Relaxed structures: In0.3125Ga0.6875As0.125Sb0.875/In0.5Al0.5As0.25Sb0.75 on GaSb(001)

Each layer is strained to the substrate's lattice, and an alloy is one quasirandom cell.

A superlattice of the two layers (Al14As8Ga15In19Sb40), relaxed in r2SCAN:
96
Lattice="8.6394 0 0 0 8.6394 0 0 0 37.7679" pbc="T T T"
Ga 4.381 0.066 0.675
Ga 4.388 4.245 0.708
Ga 8.585 4.383 0.695
In 8.613 8.564 0.75
Sb 2.159 4.328 2.119
Sb 6.493 4.415 2.323
Sb 2.293 8.632 2.252
Sb 6.374 8.518 2.392
In 2.132 2.207 3.883
In 6.517 2.158 3.95
In 2.278 6.429 3.945
Ga 6.378 6.453 4.039
As 4.39 6.396 5.528
Sb 4.298 2.255 5.582
Sb 8.595 6.493 5.551
Sb 0.034 2.127 5.687
Ga 4.329 4.433 7.02
Ga 8.636 4.346 7.098
In 4.247 8.547 7.096
Ga 0.094 8.595 7.192
Sb 6.453 4.344 8.585
Sb 2.187 4.362 8.571
As 2.091 8.617 8.665
Sb 6.558 8.628 8.685
Ga 2.155 2.098 10.045
Ga 6.465 2.194 10.132
Ga 2.144 6.561 10.067
Ga 6.472 6.456 10.152
Sb 4.3 2.139 11.641
Sb 0.001 2.253 11.625
Sb 0.011 6.414 11.603
Sb 4.288 6.514 11.622
Ga 4.288 4.342 13.124
Ga 0.005 4.364 13.227
Ga 4.323 8.63 13.198
In 8.604 8.628 13.257
Sb 2.189 4.357 14.705
Sb 6.42 4.429 14.703
Sb 2.261 8.622 14.802
Sb 6.345 8.551 14.868
In 2.215 2.198 16.434
In 6.416 2.22 16.391
Ga 6.343 6.443 16.45
In 2.268 6.46 16.54
Sb 8.501 6.42 17.993
Sb 8.619 2.237 18.062
As 4.441 6.464 18.076
Sb 4.333 2.175 18.211
Al 4.381 8.496 19.542
Al 8.583 4.34 19.623
Al 4.357 4.465 19.558
In 8.562 8.637 19.694
Sb 2.169 4.433 21.06
Sb 6.443 4.322 21.196
Sb 2.286 8.547 21.157
Sb 6.321 0.014 21.355
Al 2.174 6.457 22.739
In 2.277 2.202 22.761
Al 6.456 6.429 22.791
Al 6.318 2.233 22.856
Sb 8.555 2.182 24.296
Sb 4.294 6.349 24.309
Sb 0.016 6.447 24.258
As 4.38 2.298 24.387
In 4.352 0.069 25.807
Al 4.251 4.24 25.925
In 8.592 8.618 25.979
In 0.08 4.325 26.074
As 2.33 4.291 27.469
Sb 2.214 0.015 27.558
Sb 6.334 4.391 27.561
Sb 6.405 8.544 27.677
In 2.307 6.36 29.13
In 6.367 2.185 29.249
In 2.304 2.269 29.164
Al 6.321 6.427 29.247
Sb 8.571 6.347 30.67
Sb 0.038 2.273 30.773
As 4.396 6.455 30.79
As 4.307 2.162 30.88
Al 4.35 4.323 32.143
Al 4.334 8.616 32.139
In 0.01 8.61 32.308
Al 8.617 4.331 32.38
Sb 2.241 4.379 33.749
Sb 6.398 4.283 33.834
Sb 2.314 8.567 33.846
Sb 6.346 0.03 33.877
Al 6.418 6.461 35.333
Al 2.248 6.439 35.383
In 2.304 2.189 35.496
Al 6.335 2.173 35.472
Sb 8.635 6.4 36.779
Sb 8.537 2.228 36.956
Sb 4.355 6.461 36.983
As 4.447 2.167 37.075
